Relaxed structures: Im-3 IrP3(100) on Pm-3m BaSnO3(100)

1 cell of IrP3(100) on 4 of BaSnO3(100), with [010] along [010]; the film is strained by +2.8% and +2.8% in the plane and −1.4% along its normal. The learned potential PET-MAD placed the film on the substrate, for up to three pairs of terminations. DFT then relaxed up to 6 Å on each side of the interface, with the rest of the substrate held and the rest of the film rigid, and the same atoms of each slab alone.

The interface (20 Ba, 24 Ir, 60 O, 72 P and 20 Sn atoms), relaxed in r2SCAN+rVV10:
196
Lattice="8.2465 0 0 0 8.2465 0 0 0 57.6" pbc="T T F"
O 2.059 2.06 6.976
O 6.182 2.06 6.976
O 2.059 6.183 6.976
O 6.182 6.183 6.976
Ba 0.001 4.122 7.1
Ba 4.125 4.122 7.1
Ba 0.001 8.245 7.1
Ba 4.125 8.245 7.1
O 0 2.06 9.036
Sn 2.061 2.059 9.015
O 4.123 2.06 9.036
Sn 6.184 2.059 9.015
O 2.062 4.122 9.036
O 6.185 4.122 9.036
O 0 6.183 9.036
Sn 2.061 6.183 9.015
O 4.123 6.183 9.036
Sn 6.184 6.183 9.015
O 2.062 8.245 9.036
O 6.185 8.245 9.036
O 2.061 2.062 11.085
O 6.184 2.062 11.085
Ba 4.121 4.12 11.114
Ba 8.244 4.12 11.114
O 2.061 6.185 11.085
O 6.184 6.185 11.085
Ba 4.121 8.244 11.114
Ba 8.244 8.244 11.114
O 2.062 0 13.149
O 6.185 0 13.149
O 0 2.062 13.149
Sn 2.062 2.062 13.149
O 4.123 2.062 13.149
Sn 6.185 2.062 13.149
O 2.062 4.123 13.149
O 6.185 4.123 13.149
O 0 6.185 13.149
Sn 2.062 6.185 13.149
O 4.123 6.185 13.149
Sn 6.185 6.185 13.149
Ba 0 0 15.21
Ba 4.123 0 15.21
O 2.062 2.062 15.21
O 6.185 2.062 15.21
Ba 0 4.123 15.21
Ba 4.123 4.123 15.21
O 2.062 6.185 15.21
O 6.185 6.185 15.21
O 2.062 0 17.272
O 6.185 0 17.272
O 0 2.062 17.272
Sn 2.062 2.062 17.272
O 4.123 2.062 17.272
Sn 6.185 2.062 17.272
O 2.062 4.123 17.272
O 6.185 4.123 17.272
O 0 6.185 17.272
Sn 2.062 6.185 17.272
O 4.123 6.185 17.272
Sn 6.185 6.185 17.272
Ba 0 0 19.334
Ba 4.123 0 19.334
O 2.062 2.062 19.334
O 6.185 2.062 19.334
Ba 0 4.123 19.334
Ba 4.123 4.123 19.334
O 2.062 6.185 19.334
O 6.185 6.185 19.334
O 4.123 2.023 21.305
O 4.124 6.211 21.349
O 2.022 0.006 21.389
O 6.225 0.006 21.389
O 0 2.118 21.449
Sn 2.079 2.086 21.425
Sn 6.168 2.087 21.425
O 2.091 4.125 21.371
O 6.156 4.125 21.369
O 0.001 6.134 21.352
Sn 2.073 6.167 21.383
Sn 6.175 6.167 21.384
Ba 8.245 8.182 23.245
Ba 4.125 0.015 23.275
Ba 0.002 4.155 23.412
O 2.291 2.19 23.536
O 5.955 2.194 23.536
Ba 4.124 4.149 23.547
O 2.114 6.098 23.455
O 6.138 6.096 23.456
O 8.244 1.8 24.912
O 2.494 0.075 25.243
O 5.765 0.075 25.237
O 0.004 6.551 25.18
O 4.128 5.934 25.505
Sn 2.096 6.446 25.507
Sn 6.157 6.446 25.509
Sn 1.844 1.876 25.618
Sn 6.396 1.882 25.622
O 1.597 3.943 25.66
O 6.669 3.947 25.662
O 4.147 2.583 26.295
P 1.238 4.695 27.055
P 7.028 4.698 27.057
P 4.139 2.739 27.929
P 1.162 1.582 28.145
P 7.107 1.581 28.145
P 4.136 0.4 28.245
Ir 2.084 3.676 28.902
Ir 6.189 3.675 28.906
Ir 2.12 7.825 29.022
Ir 6.152 7.824 29.022
P 3.001 5.733 29.735
P 5.27 5.733 29.735
P 0.013 6.878 29.666
P 0.014 4.502 29.781
P 2.964 0.456 30.901
P 5.307 0.454 30.901
P 2.961 2.719 30.872
P 5.311 2.717 30.872
P 0.013 4.499 32.007
P 0.013 6.888 31.956
P 2.995 5.692 32.075
P 5.277 5.693 32.074
Ir 2.074 3.634 32.86
Ir 6.199 3.633 32.858
Ir 2.074 7.756 32.86
Ir 6.199 7.758 32.858
P 4.131 0.368 33.718
P 1.154 1.57 33.66
P 7.114 1.572 33.662
P 4.142 2.778 33.713
P 1.198 4.553 34.834
P 7.06 4.575 34.837
P 1.212 6.818 34.835
P 7.071 6.838 34.836
P 4.142 2.786 35.949
P 4.13 0.37 35.953
P 1.156 1.569 36.013
P 7.114 1.57 36.011
Ir 2.075 3.635 36.811
Ir 6.197 3.633 36.812
Ir 2.075 7.756 36.81
Ir 6.197 7.758 36.813
P 2.991 5.696 37.615
P 5.277 5.693 37.612
P 0.008 4.491 37.671
P 0.018 6.902 37.665
P 5.321 0.43 38.787
P 2.937 0.452 38.789
P 2.948 2.715 38.788
P 5.335 2.695 38.788
P 0.006 4.494 39.906
P 0.019 6.909 39.902
P 2.991 5.694 39.964
P 5.28 5.692 39.966
Ir 2.074 3.634 40.765
Ir 6.199 3.633 40.763
Ir 2.074 7.756 40.765
Ir 6.199 7.758 40.764
P 4.131 0.368 41.623
P 1.154 1.57 41.565
P 7.114 1.572 41.567
P 4.142 2.778 41.618
P 1.198 4.553 42.74
P 7.06 4.575 42.742
P 1.212 6.818 42.741
P 7.071 6.838 42.741
P 4.13 0.37 43.858
P 1.156 1.569 43.919
P 7.114 1.57 43.917
P 4.142 2.786 43.855
Ir 2.075 3.635 44.716
Ir 6.197 3.633 44.718
Ir 2.075 7.756 44.715
Ir 6.197 7.758 44.718
P 2.998 5.697 45.527
P 5.278 5.698 45.529
P 0.014 4.502 45.615
P 0.013 6.89 45.585
P 2.95 2.696 46.649
P 5.319 2.692 46.649
P 2.957 0.412 46.673
P 5.305 0.41 46.673
P 0.013 6.87 47.838
P 0.013 4.543 47.898
P 3.008 5.679 47.887
P 5.261 5.678 47.888
Ir 2.114 3.557 48.522
Ir 6.159 3.556 48.519
Ir 2.064 7.774 48.644
Ir 6.204 7.77 48.64
P 1.044 1.574 48.964
P 7.226 1.57 48.96
P 4.135 0.483 49.332
P 4.137 2.631 49.283
P 1.012 6.86 50.64
P 7.249 6.851 50.64

The strained slab of Im-3 IrP3(100) alone (24 Ir and 72 P atoms), relaxed in r2SCAN+rVV10:
96
Lattice="8.2465 0 0 0 8.2465 0 0 0 38.4" pbc="T T F"
P 1.03 4.71 7.363
P 7.25 4.711 7.361
P 4.141 0.532 8.582
P 4.141 2.752 8.673
P 1.051 1.627 8.984
P 7.23 1.627 8.983
Ir 2.08 3.688 9.326
Ir 6.202 3.688 9.326
Ir 2.128 7.869 9.441
Ir 6.154 7.868 9.441
P 0.018 4.581 10.12
P 3.01 5.764 10.107
P 5.271 5.764 10.107
P 0.018 6.896 10.098
P 2.965 0.477 11.316
P 5.315 0.476 11.316
P 2.964 2.759 11.301
P 5.319 2.758 11.3
P 0.018 4.542 12.388
P 0.018 6.922 12.368
P 2.999 5.731 12.466
P 5.285 5.732 12.465
Ir 2.079 3.675 13.269
Ir 6.204 3.674 13.266
Ir 2.079 7.796 13.268
Ir 6.204 7.798 13.267
P 4.136 0.408 14.126
P 1.159 1.611 14.068
P 7.119 1.613 14.071
P 4.147 2.819 14.121
P 1.203 4.594 15.243
P 7.065 4.615 15.245
P 1.217 6.858 15.244
P 7.077 6.879 15.244
P 4.135 0.411 16.361
P 1.161 1.609 16.422
P 7.119 1.611 16.42
P 4.147 2.826 16.358
Ir 2.08 3.675 17.22
Ir 6.202 3.673 17.221
Ir 2.08 7.797 17.219
Ir 6.202 7.798 17.221
P 2.996 5.736 18.023
P 5.283 5.734 18.021
P 0.013 4.532 18.079
P 0.024 6.942 18.074
P 2.942 0.492 19.198
P 5.326 0.471 19.196
P 5.34 2.735 19.197
P 2.953 2.755 19.197
P 0.012 4.534 20.314
P 0.024 6.949 20.311
P 2.996 5.734 20.373
P 5.285 5.732 20.374
Ir 2.079 3.675 21.174
Ir 6.204 3.674 21.171
Ir 2.079 7.796 21.174
Ir 6.204 7.798 21.172
P 4.136 0.408 22.032
P 1.159 1.611 21.974
P 7.119 1.613 21.976
P 4.147 2.819 22.027
P 1.203 4.594 23.148
P 1.217 6.858 23.149
P 7.077 6.879 23.15
P 7.065 4.615 23.151
P 4.135 0.411 24.267
P 1.161 1.609 24.327
P 7.119 1.611 24.325
P 4.147 2.826 24.263
Ir 2.08 3.675 25.125
Ir 6.202 3.673 25.126
Ir 2.08 7.797 25.124
Ir 6.202 7.798 25.127
P 3.003 5.737 25.936
P 5.283 5.738 25.938
P 0.019 4.542 26.024
P 0.018 6.93 25.994
P 5.31 0.45 27.081
P 2.962 0.453 27.081
P 2.955 2.736 27.058
P 5.324 2.733 27.057
P 0.018 6.91 28.247
P 0.019 4.583 28.306
P 3.013 5.719 28.296
P 5.266 5.719 28.296
Ir 2.12 3.597 28.931
Ir 6.164 3.596 28.927
Ir 6.209 7.81 29.049
Ir 2.069 7.814 29.052
P 1.049 1.614 29.372
P 7.231 1.611 29.369
P 4.14 0.524 29.741
P 4.142 2.672 29.692
P 1.017 6.901 31.048
P 7.254 6.892 31.049

The interface (20 Ba, 24 Ir, 60 O, 72 P and 20 Sn atoms), relaxed in r2SCAN+rVV10:
196
Lattice="8.2465 0 0 0 8.2465 0 0 0 57.6" pbc="T T F"
O 4.122 2.059 6.934
O 8.245 2.059 6.934
O 2.064 4.122 6.934
O 6.187 4.122 6.934
O 4.122 6.182 6.934
O 8.245 6.182 6.934
O 2.064 8.245 6.934
O 6.187 8.245 6.934
Sn 2.06 2.06 6.952
Sn 6.183 2.06 6.952
Sn 2.06 6.184 6.952
Sn 6.183 6.184 6.952
Ba 4.122 4.12 8.925
Ba 8.245 4.12 8.925
Ba 4.122 8.243 8.925
Ba 8.245 8.243 8.925
O 2.062 2.061 8.978
O 6.185 2.061 8.978
O 2.062 6.184 8.978
O 6.185 6.184 8.978
O 0.001 2.061 11.034
Sn 2.062 2.06 11.04
O 4.124 2.061 11.034
Sn 6.186 2.06 11.04
O 2.064 4.122 11.035
O 6.187 4.122 11.035
O 0.001 6.184 11.034
Sn 2.062 6.183 11.04
O 4.124 6.184 11.034
Sn 6.186 6.183 11.04
O 2.064 8.245 11.035
O 6.187 8.245 11.035
Ba 0 0 13.095
Ba 4.123 0 13.095
O 2.062 2.062 13.095
O 6.185 2.062 13.095
Ba 0 4.123 13.095
Ba 4.123 4.123 13.095
O 2.062 6.185 13.095
O 6.185 6.185 13.095
O 2.062 0 15.157
O 6.185 0 15.157
O 0 2.062 15.157
Sn 2.062 2.062 15.157
O 4.123 2.062 15.157
Sn 6.185 2.062 15.157
O 2.062 4.123 15.157
O 6.185 4.123 15.157
O 0 6.185 15.157
Sn 2.062 6.185 15.157
O 4.123 6.185 15.157
Sn 6.185 6.185 15.157
Ba 0 0 17.218
Ba 4.123 0 17.218
O 2.062 2.062 17.218
O 6.185 2.062 17.218
Ba 0 4.123 17.218
Ba 4.123 4.123 17.218
O 2.062 6.185 17.218
O 6.185 6.185 17.218
O 2.062 0 19.28
O 6.185 0 19.28
O 0 2.062 19.28
Sn 2.062 2.062 19.28
O 4.123 2.062 19.28
Sn 6.185 2.062 19.28
O 2.062 4.123 19.28
O 6.185 4.123 19.28
O 0 6.185 19.28
Sn 2.062 6.185 19.28
O 4.123 6.185 19.28
Sn 6.185 6.185 19.28
Ba 0 0.011 21.322
Ba 4.123 0.002 21.321
O 2.066 2.062 21.339
O 6.181 2.062 21.339
Ba 0 4.113 21.322
Ba 4.123 4.122 21.321
O 2.019 6.185 21.359
O 6.228 6.185 21.359
O 0 2.062 23.301
O 4.123 2.062 23.307
Sn 2.05 2.062 23.382
Sn 6.197 2.062 23.382
O 2.052 4.17 23.431
O 6.195 4.17 23.431
Sn 2.041 6.186 23.418
Sn 6.206 6.186 23.418
O 2.053 8.201 23.431
O 6.194 8.201 23.431
O 4.123 6.185 23.488
O 0 6.186 23.726
Ba 4.124 0.105 25.355
O 2.04 2.062 25.363
O 6.207 2.062 25.363
Ba 4.123 4.02 25.354
Ba 0 0.232 25.593
Ba 0 3.895 25.592
O 2.282 6.186 25.76
O 5.966 6.185 25.76
P 1.598 6.187 27.271
P 6.65 6.188 27.271
P 4.123 0.986 28.238
P 4.123 3.147 28.238
P 1.037 2.067 28.457
P 7.21 2.067 28.456
Ir 2.092 4.193 28.901
Ir 6.155 4.193 28.9
Ir 2.092 8.188 28.902
Ir 6.155 8.188 28.901
P 0 5.036 29.698
P 2.999 6.19 29.74
P 5.249 6.191 29.74
P 0 7.344 29.698
P 2.932 0.93 30.85
P 5.314 0.929 30.849
P 2.933 3.204 30.85
P 5.316 3.203 30.849
P 0.001 4.991 31.955
P 0 7.388 31.956
P 2.981 6.189 32.079
P 5.267 6.191 32.078
Ir 2.062 0.004 32.832
Ir 6.186 0.006 32.83
Ir 2.061 4.129 32.832
Ir 6.186 4.128 32.829
P 1.142 2.065 33.632
P 7.101 2.067 33.634
P 4.119 0.863 33.69
P 4.129 3.273 33.685
P 1.185 5.048 34.806
P 7.048 5.07 34.809
P 1.2 7.312 34.807
P 7.059 7.333 34.808
P 4.117 0.865 35.925
P 4.13 3.281 35.921
P 1.144 2.063 35.985
P 7.102 2.065 35.983
Ir 2.063 0.005 36.782
Ir 6.184 0.006 36.785
Ir 2.063 4.13 36.783
Ir 6.185 4.127 36.784
P 8.242 4.986 37.642
P 2.978 6.19 37.587
P 5.265 6.188 37.584
P 0.006 7.396 37.637
P 2.924 0.946 38.761
P 5.308 0.925 38.759
P 2.936 3.21 38.76
P 5.323 3.189 38.76
P 8.241 4.988 39.877
P 2.978 6.189 39.936
P 5.267 6.187 39.938
P 0.007 7.404 39.874
Ir 2.062 0.004 40.737
Ir 6.186 0.006 40.736
Ir 2.061 4.129 40.737
Ir 6.186 4.128 40.735
P 1.142 2.065 41.537
P 7.101 2.067 41.539
P 4.119 0.863 41.595
P 4.129 3.273 41.59
P 1.185 5.048 42.712
P 7.048 5.07 42.714
P 1.2 7.312 42.713
P 7.059 7.333 42.713
P 4.117 0.865 43.83
P 4.13 3.281 43.827
P 1.144 2.063 43.89
P 7.102 2.065 43.889
Ir 2.063 0.005 44.687
Ir 6.184 0.006 44.69
Ir 2.063 4.13 44.688
Ir 6.185 4.127 44.69
P 2.985 6.192 45.499
P 5.266 6.193 45.501
P 0.002 4.997 45.587
P 0.001 7.385 45.557
P 2.945 0.907 46.645
P 5.293 0.904 46.645
P 2.938 3.191 46.621
P 5.307 3.187 46.62
P 0.001 7.364 47.81
P 0.001 5.038 47.87
P 2.996 6.174 47.859
P 5.249 6.173 47.86
Ir 2.102 4.052 48.494
Ir 6.146 4.05 48.491
Ir 2.051 0.022 48.616
Ir 6.192 0.018 48.612
P 1.032 2.069 48.935
P 7.213 2.065 48.932
P 4.123 0.978 49.304
P 4.124 3.126 49.255
P 7.237 7.346 50.612
P 1 7.355 50.612
